Computed properties of CdLi4As2 (R-3m)

This crystal was modelled from MgAg4As2 (R-3m; itself a constructed crystal) by replacing Mg by Cd, then replacing Ag by Li.

The geometry is from PBEsol (VASP, 520 eV cutoff) under symmetry constraints. Single-point runs followed with MGGAC (VASP). Values from the machine-learned potential PET-OMAD-S and r2SCAN (VASP) follow a separate relaxation.

Computing times, on virtual CPUs of a shared Intel Xeon server
Method | k-points | One run
PBEsol (VASP) | 11×11×11 | 3.2 min on 1 CPU
r2SCAN (VASP) | 11×11×11 | 3.1 min on 4 CPUs
MGGAC (VASP) | 11×11×11 | 4.6 min on 2 CPUs
HSE06 (VASP) | 10×10×10 | 39 min on 16 CPUs
PET-OMAD-S | n/a | under 1 s on 1 CPU
One run is the wall time to compute the 7-atom cell from scratch, at fixed geometry with those k-points, plus any analysis of its bands, orbitals and charges, which differs between methods. HSE06 (VASP) takes its exact exchange from every second k-point along each axis.

An atom moved by 0.9 Å as the cell relaxed, so its bonds may not be those that it was built with. MGGAC is a meta-GGA whose exchange comes from a model hole and depends on the kinetic energy density alone. The density of states is a broadened average over interpolated bands, and can be 20% or more from the value at the Fermi level itself.

data_CdLi4As2
_symmetry_space_group_name_H-M 'R-3m'
_symmetry_Int_Tables_number 166
_cell_length_a 4.357
_cell_length_b 4.357
_cell_length_c 21.302
_cell_angle_alpha 90
_cell_angle_beta 90
_cell_angle_gamma 120
loop_
_atom_site_label
_atom_site_fract_x
_atom_site_fract_y
_atom_site_fract_z
Cd1 0 0 0
As1 0 0 0.2554
Li1 0 0 0.1321
Li2 0 0 0.3868

Property | PBEsol | PET-OMAD-S | r2SCAN | MGGAC
Band gap (eV) | 0.00 | n/a | 0.27 | 0.81
Formation energy (eV/atom) | −0.554 | −0.555 | −0.674 | n/a
Volume per atom (Å³) | 16.68 | 16.67 | 16.92 | n/a
Density of states at E_F (states/eV per atom) | 0.10 | n/a | n/a | n/a

It has no band gap in PBEsol, and the states at the Fermi level are mainly As p.

At 0 K, PET-OMAD-S finds almost no stiffness against one strain.